Relaxed surfaces of Ga4Ti7O16 (R-3m)

Miller indices refer to the conventional cell with roughly a = 5.9 Å, c = 33.6 Å. A slab's termination, or an adsorbate's site, needn't be the most stable one. Unless it was free, the lattice is the bulk crystal's, which may come from another functional.

A (0001) slab (4 Ga, 16 O and 7 Ti atoms, net moment 1 μB), relaxed in r2SCAN:
27
Lattice="5.8915 0 0 -2.9458 5.1022 0 0 0 23.522" pbc="T T F"
Ga 0 0 7.008
O 0 1.689 8.341
O -1.483 4.258 8.341
O 1.483 4.258 8.341
O 2.946 1.701 8.366
Ti -1.412 2.586 9.199
Ti 1.412 2.586 9.199
Ti 0 5.032 9.199
O 0 3.401 10.511
O 1.543 0.891 10.558
O 4.348 0.891 10.558
O 2.946 3.32 10.558
Ga 0 0 11.097
Ti 2.946 1.701 11.764
Ga 0 3.401 12.421
O 0 0 13.006
O 2.946 0.08 12.963
O 1.542 2.511 12.963
O 4.349 2.511 12.963
Ti 1.413 0.816 14.32
Ti 4.478 0.816 14.32
Ti 2.946 3.47 14.32
O 2.946 1.701 15.144
O 0 1.707 15.182
O -1.468 4.249 15.182
O 1.468 4.249 15.182
Ga 0 3.401 16.509

A (10-17) slab (12 Ga, 48 O and 21 Ti atoms, net moment 1 μB), relaxed in r2SCAN:
81
Lattice="5.8915 0 0 -2.9458 16.3584 0 0 0 26.8559" pbc="T T F"
O 2.946 1.976 7.578
O 0 2.16 7.586
Ga 0 15.278 7.976
Ti 1.47 2.016 8.63
Ti 4.422 2.016 8.63
Ga 0 5.361 8.629
O 1.427 0.07 8.887
O 4.465 0.07 8.887
O 1.525 3.894 9.154
O 4.367 3.894 9.154
Ti 2.946 16.126 10.004
Ti 0 12.13 10.098
Ga 2.946 10.911 10.187
O 0 13.995 10.166
O 0 1.811 10.253
O 2.946 1.986 10.285
Ti 2.946 4.028 10.285
O 2.946 14.282 10.283
O 0 5.908 10.807
O 2.946 5.861 10.796
O -1.496 12.033 11.162
O 1.496 12.033 11.162
Ti -1.48 13.925 11.622
Ti 1.48 13.925 11.622
Ga 2.946 0.722 11.66
O -1.562 16.048 11.654
O 1.562 16.048 11.654
Ga 0 2.87 11.765
O 1.549 3.89 11.962
O 4.342 3.89 11.962
Ti 1.412 6.058 12.03
Ti 4.479 6.058 12.03
Ga 2.946 9.226 12.088
O 1.516 7.936 12.322
O 4.376 7.936 12.322
O 0 13.997 12.844
O 2.946 14.01 12.863
O 0 1.708 13.286
O 2.946 1.726 13.28
Ti 2.946 15.994 13.261
Ti 2.946 3.754 13.399
O 0 5.804 13.519
O 2.946 5.785 13.521
Ti 0 7.876 13.541
O 0 9.859 13.942
O 2.946 9.873 13.96
O -1.429 15.937 14.48
O 1.429 15.937 14.48
Ga 0 14.645 14.715
Ti 1.411 1.455 14.772
Ti 4.481 1.455 14.772
O 1.548 3.62 14.841
O 4.343 3.62 14.841
Ga 0 4.64 15.036
Ga 2.946 6.788 15.141
O -1.385 7.822 15.149
O 1.385 7.822 15.149
Ti -1.467 9.945 15.183
Ti 1.467 9.945 15.183
O -1.449 11.838 15.641
O 1.449 11.838 15.641
O 0 1.612 15.997
O 2.946 1.647 16.011
Ti 2.946 3.48 16.52
O 2.946 5.524 16.516
O 0 5.699 16.547
O 0 9.587 16.521
O 2.946 9.876 16.638
Ga 0 12.96 16.616
Ti 2.946 11.741 16.705
Ti 0 7.744 16.798
O 1.526 3.616 17.65
O 4.366 3.616 17.65
O 1.426 7.44 17.915
O 4.465 7.44 17.915
Ga 0 2.148 18.172
Ti 1.47 5.496 18.171
Ti 4.422 5.496 18.171
Ga 2.946 8.59 18.828
O 0 5.351 19.215
O 2.946 5.535 19.223
